Relaxed point defects in Ca5S3Cl4 (C2/m)

Each is one defect in a periodic cell, named by the atoms that it adds and removes. Nearby atoms may have rearranged, and its site needn't be the most stable one. Unless it was free, the lattice is the bulk crystal's, which may come from another functional.

Na in place of one Ca atom (Ca19Cl16NaS12, charge +1), relaxed in r2SCAN:
48
Lattice="-8.6937 6.0462 -0.1146 -3.5523 4.0308 9.3057 8.6937 10.0771 0.1146" pbc="T T T"
Ca -8.667 6.051 -0.092
Ca -0.025 4.05 -0.001
Cl -2.698 4.049 0.837
Cl -2.647 8.063 0.818
Cl -2.685 12.067 0.808
Cl 6.018 10.078 0.926
S -8.349 8.08 1.828
S 0.395 10.076 1.945
S 0.334 14.088 1.922
S 0.39 6.039 1.958
Ca -2.326 6.054 2.636
Ca -2.31 10.066 2.618
Ca -2.349 14.102 2.597
Ca 6.353 12.091 2.724
Na -7.64 6.045 3.62
Cl -4.894 6.049 3.631
Ca -7.727 10.049 3.626
Cl -4.932 10.08 3.598
Ca 0.922 8.057 3.736
Cl 3.722 8.054 3.717
Ca 0.94 12.121 3.73
Cl 3.739 12.091 3.72
S -1.76 4.017 4.649
S -1.779 12.098 4.627
S -1.819 16.13 4.648
S -1.763 8.064 4.656
Ca -4.497 8.047 5.537
Ca -4.485 12.083 5.536
Cl -7.259 8.105 5.569
Ca 4.169 10.073 5.645
Cl -7.281 12.096 5.555
Ca 4.183 14.128 5.648
Cl 1.394 10.078 5.664
Cl 1.421 14.059 5.677
Ca -9.839 8.051 6.542
Ca -1.171 14.117 6.632
Ca -1.207 6.048 6.679
Ca -1.23 10.074 6.659
S -3.93 10.08 7.331
S -3.904 14.111 7.307
S -3.909 6.038 7.353
S 4.814 12.087 7.427
Cl -9.556 10.073 8.35
Cl -0.864 12.095 8.44
Cl -0.889 8.069 8.468
Cl -0.868 16.109 8.461
Ca -3.528 12.084 9.295
Ca -3.551 16.1 9.289

Na in place of one Ca atom (Ca19Cl16NaS12, atomic moments summing to 0.6 μB), relaxed in r2SCAN:
48
Lattice="-8.6937 6.0462 -0.1146 -3.5523 4.0308 9.3057 8.6937 10.0771 0.1146" pbc="T T T"
Ca -8.658 6.059 -0.085
Ca -0.027 4.048 0
Cl -2.693 12.074 0.84
Cl -2.703 4.044 0.863
Cl -2.666 8.065 0.854
Cl 6.03 10.075 0.958
S -8.331 8.085 1.831
S 0.396 10.073 1.945
S 0.353 14.091 1.921
S 0.388 6.043 1.955
Ca -2.292 10.073 2.649
Ca -2.316 14.1 2.63
Ca -2.309 6.048 2.663
Ca 6.38 12.092 2.754
Na -7.681 6.048 3.637
Cl -4.896 6.049 3.645
Ca -7.751 10.059 3.621
Cl -4.939 10.079 3.611
Ca 0.909 8.057 3.724
Cl 3.727 8.055 3.726
Ca 0.923 12.116 3.721
Cl 3.737 12.09 3.737
S -1.78 12.098 4.64
S -1.823 16.129 4.649
S -1.768 4.015 4.654
S -1.767 8.066 4.654
Ca -4.49 8.046 5.564
Cl -7.268 8.122 5.586
Cl -7.294 12.102 5.559
Ca -4.478 12.083 5.555
Cl 1.383 10.077 5.668
Ca 4.179 10.066 5.666
Cl 1.407 14.048 5.686
Ca 4.189 14.131 5.672
Ca -9.878 8.056 6.522
Ca -1.273 10.072 6.645
Ca -1.216 14.116 6.624
Ca -1.252 6.05 6.653
S -3.957 10.085 7.345
S -3.933 14.108 7.329
S -3.933 6.036 7.368
S 4.792 12.084 7.45
Cl -9.555 10.078 8.328
Cl -0.888 8.065 8.447
Cl -0.881 12.092 8.426
Cl -0.879 16.115 8.442
Ca -3.547 12.082 9.303
Ca -3.56 16.095 9.302
